Relaxed crystal structures

Cr3C (Pnma), relaxed in PBEsol:
{"group": "Pnma", "cell": {"a": 5.139, "b": 6.583, "c": 4.458}, "sites": [["Cr", "4c", 0.029, 0.25, 0.1558], ["Cr", "8d", 0.177, 0.0592, 0.6572], ["C", "4c", 0.374, 0.25, 0.9319]]}
